Relaxed structures: Ba2HgO2Br2

A uniaxial stress strained Ba2HgO2Br2 along [001]. Positive strain is tensile. Indices refer to the conventional cell of the ordered crystal (C2/m). The atoms and the rest of the lattice relaxed, so that the only stress is the imposed one.

Ba2HgO2Br2 (C2/m), relaxed in r2SCAN:
{"group": "C2/m", "cell": {"a": 12.168, "b": 4.293, "c": 8.391, "beta": 121.81}, "sites": [["Ba", "4i", 0.1935, 0, 0.7593], ["Br", "4i", 0.0748, 0.5, 0.362], ["Hg", "2a", 0, 0, 0], ["O", "4i", 0.1832, 0, 0.0651]]}

Ba2HgO2Br2 (C2/m), relaxed in r2SCAN+D4:
{"group": "C2/m", "cell": {"a": 12.137, "b": 4.275, "c": 8.35, "beta": 121.88}, "sites": [["Ba", "4i", 0.1928, 0, 0.7581], ["Br", "4i", 0.0751, 0.5, 0.362], ["Hg", "2a", 0, 0, 0], ["O", "4i", 0.1836, 0, 0.0656]]}

Ba2HgO2Br2 (C2/m), -1.2% uniaxial strain along [001], relaxed in r2SCAN:
{"group": "C2/m", "cell": {"a": 12.176, "b": 4.308, "c": 8.29, "beta": 121.59}, "sites": [["Ba", "4i", 0.1943, 0, 0.7585], ["Br", "4i", 0.0741, 0.5, 0.3608], ["Hg", "2a", 0, 0, 0], ["O", "4i", 0.1831, 0, 0.0661]]}

Ba2HgO2Br2 (C2/m), -1.2% uniaxial strain along [001], relaxed in PBEsol:
{"group": "C2/m", "cell": {"a": 12.046, "b": 4.256, "c": 8.14, "beta": 121.44}, "sites": [["Ba", "4i", 0.1938, 0, 0.7565], ["Br", "4i", 0.0733, 0.5, 0.3598], ["Hg", "2a", 0, 0, 0], ["O", "4i", 0.1844, 0, 0.0672]]}

Ba2HgO2Br2 (C2/m), -1.2% uniaxial strain along [001], relaxed in r2SCAN+D4:
{"group": "C2/m", "cell": {"a": 12.144, "b": 4.29, "c": 8.251, "beta": 121.66}, "sites": [["Ba", "4i", 0.1936, 0, 0.7573], ["Br", "4i", 0.0743, 0.5, 0.3607], ["Hg", "2a", 0, 0, 0], ["O", "4i", 0.1836, 0, 0.0666]]}

Ba2HgO2Br2 (C2/m), +1.2% uniaxial strain along [001], relaxed in r2SCAN:
{"group": "C2/m", "cell": {"a": 12.157, "b": 4.282, "c": 8.491, "beta": 122.05}, "sites": [["Ba", "4i", 0.1927, 0, 0.7602], ["Br", "4i", 0.0753, 0.5, 0.3629], ["Hg", "2a", 0, 0, 0], ["O", "4i", 0.1834, 0, 0.0643]]}

Ba2HgO2Br2 (C2/m), +1.2% uniaxial strain along [001], relaxed in PBEsol:
{"group": "C2/m", "cell": {"a": 12.028, "b": 4.228, "c": 8.338, "beta": 121.9}, "sites": [["Ba", "4i", 0.192, 0, 0.7582], ["Br", "4i", 0.0748, 0.5, 0.3622], ["Hg", "2a", 0, 0, 0], ["O", "4i", 0.1846, 0, 0.0653]]}

Ba2HgO2Br2 (C2/m), +1.2% uniaxial strain along [001], relaxed in r2SCAN+D4:
{"group": "C2/m", "cell": {"a": 12.132, "b": 4.261, "c": 8.451, "beta": 122.1}, "sites": [["Ba", "4i", 0.192, 0, 0.759], ["Br", "4i", 0.0758, 0.5, 0.3632], ["Hg", "2a", 0, 0, 0], ["O", "4i", 0.1837, 0, 0.0646]]}

Ba2HgO2Br2 (C2/m), +2.4% uniaxial strain along [001], relaxed in r2SCAN:
{"group": "C2/m", "cell": {"a": 12.152, "b": 4.27, "c": 8.592, "beta": 122.29}, "sites": [["Ba", "4i", 0.1918, 0, 0.7611], ["Br", "4i", 0.0759, 0.5, 0.3638], ["Hg", "2a", 0, 0, 0], ["O", "4i", 0.1835, 0, 0.0635]]}

Ba2HgO2Br2 (C2/m), +2.4% uniaxial strain along [001], relaxed in PBEsol:
{"group": "C2/m", "cell": {"a": 12.023, "b": 4.216, "c": 8.437, "beta": 122.15}, "sites": [["Ba", "4i", 0.1911, 0, 0.7591], ["Br", "4i", 0.0755, 0.5, 0.3633], ["Hg", "2a", 0, 0, 0], ["O", "4i", 0.1847, 0, 0.0644]]}

Ba2HgO2Br2 (C2/m), +2.4% uniaxial strain along [001], relaxed in r2SCAN+D4:
{"group": "C2/m", "cell": {"a": 12.128, "b": 4.249, "c": 8.551, "beta": 122.34}, "sites": [["Ba", "4i", 0.1912, 0, 0.7599], ["Br", "4i", 0.0764, 0.5, 0.3641], ["Hg", "2a", 0, 0, 0], ["O", "4i", 0.1837, 0, 0.0637]]}

Ba2HgO2Br2 (C2/m), +2.4% uniaxial strain along [001], other dimensions held, relaxed in r2SCAN:
{"group": "C2/m", "cell": {"a": 12.248, "b": 4.294, "c": 8.592, "beta": 122.42}, "sites": [["Ba", "4i", 0.1932, 0, 0.7622], ["Br", "4i", 0.075, 0.5, 0.3634], ["Hg", "2a", 0, 0, 0], ["O", "4i", 0.1823, 0, 0.0629]]}

Ba2HgO2Br2 (C2/m), +2.4% uniaxial strain along [001], other dimensions held, relaxed in PBEsol:
{"group": "C2/m", "cell": {"a": 12.117, "b": 4.242, "c": 8.436, "beta": 122.27}, "sites": [["Ba", "4i", 0.1925, 0, 0.7603], ["Br", "4i", 0.0745, 0.5, 0.3628], ["Hg", "2a", 0, 0, 0], ["O", "4i", 0.1836, 0, 0.0638]]}

Ba2HgO2Br2 (C2/m), +2.4% uniaxial strain along [001], other dimensions held, relaxed in r2SCAN+D4:
{"group": "C2/m", "cell": {"a": 12.219, "b": 4.274, "c": 8.551, "beta": 122.48}, "sites": [["Ba", "4i", 0.1925, 0, 0.761], ["Br", "4i", 0.0756, 0.5, 0.3638], ["Hg", "2a", 0, 0, 0], ["O", "4i", 0.1827, 0, 0.0631]]}
